Relaxed structures: F-43m InP(110) on F-43m CdTe(110)

4 cells of InP(110) on 3 of CdTe(110), with [1-10] along [1-1-2]; the film is strained by −4.0% and −4.0% in the plane and +3.4% along its normal. The learned potential PET-MAD placed the film on the substrate, for up to three pairs of terminations. DFT then relaxed up to 6 Å on each side of the interface, with the rest of the substrate held and the rest of the film rigid, and the same atoms of each slab alone.

The strained slab of F-43m InP(110) alone (44 In and 44 P atoms), relaxed in r2SCAN+rVV10:
88
Lattice="4.6152 6.5269 0 -9.2304 6.5269 0 0 0 35.84" pbc="T T F"
P -2.044 1.75 6.896
P -6.659 5.014 6.896
P 0.264 5.014 6.896
P -4.351 8.277 6.896
In 0.166 2.635 7.582
In -4.449 5.899 7.583
In 2.474 5.899 7.582
In -2.142 9.162 7.582
In -2.945 2.386 9.213
In -7.56 5.65 9.213
In -0.637 5.65 9.213
In -5.252 8.913 9.213
P -3.02 4.887 9.36
P -7.635 8.15 9.36
P -0.712 8.15 9.36
P -5.328 11.414 9.36
P -1.897 1.643 11.435
P -6.512 4.907 11.435
P 0.411 4.907 11.435
P -4.204 8.171 11.435
In 0.485 2.407 11.501
In -4.13 5.67 11.501
In 2.793 5.67 11.501
In -1.822 8.934 11.501
In -2.957 2.39 13.618
P -3.022 4.886 13.618
In -7.572 5.654 13.618
In -0.649 5.654 13.618
P -7.638 8.15 13.618
P -0.715 8.15 13.618
In -5.264 8.917 13.618
P -5.33 11.413 13.618
P -1.869 1.623 15.769
In 0.505 2.39 15.769
P -6.484 4.886 15.769
P 0.439 4.886 15.769
In -4.11 5.654 15.769
In 2.812 5.654 15.769
P -4.176 8.15 15.769
In -1.803 8.917 15.769
In -2.957 2.39 17.92
P -3.022 4.886 17.92
In -7.572 5.654 17.92
In -0.649 5.654 17.92
P -7.638 8.15 17.92
P -0.715 8.15 17.92
In -5.264 8.917 17.92
P -5.33 11.413 17.92
P -1.869 1.623 20.071
In 0.505 2.39 20.071
P -6.484 4.886 20.071
P 0.439 4.886 20.071
In -4.11 5.654 20.071
In 2.812 5.654 20.071
P -4.176 8.15 20.071
In -1.803 8.917 20.071
In -2.957 2.39 22.222
P -3.022 4.886 22.222
In -7.572 5.654 22.222
In -0.649 5.654 22.222
P -7.638 8.15 22.222
P -0.715 8.15 22.222
In -5.264 8.917 22.222
P -5.33 11.413 22.222
In 0.486 2.406 24.336
In -4.129 5.669 24.336
In 2.794 5.669 24.336
In -1.822 8.933 24.336
P -1.894 1.641 24.395
P -6.509 4.904 24.395
P 0.414 4.904 24.395
P -4.201 8.168 24.395
P -3.022 4.89 26.476
P -7.638 8.154 26.476
P -0.715 8.154 26.476
P -5.33 11.417 26.476
In -2.953 2.393 26.606
In -7.569 5.657 26.606
In -0.646 5.657 26.606
In -5.261 8.92 26.606
In 0.167 2.635 28.246
In -4.448 5.899 28.246
In 2.475 5.899 28.246
In -2.141 9.162 28.246
P -2.038 1.748 28.926
P -6.653 5.011 28.926
P 0.27 5.011 28.926
P -4.345 8.275 28.926
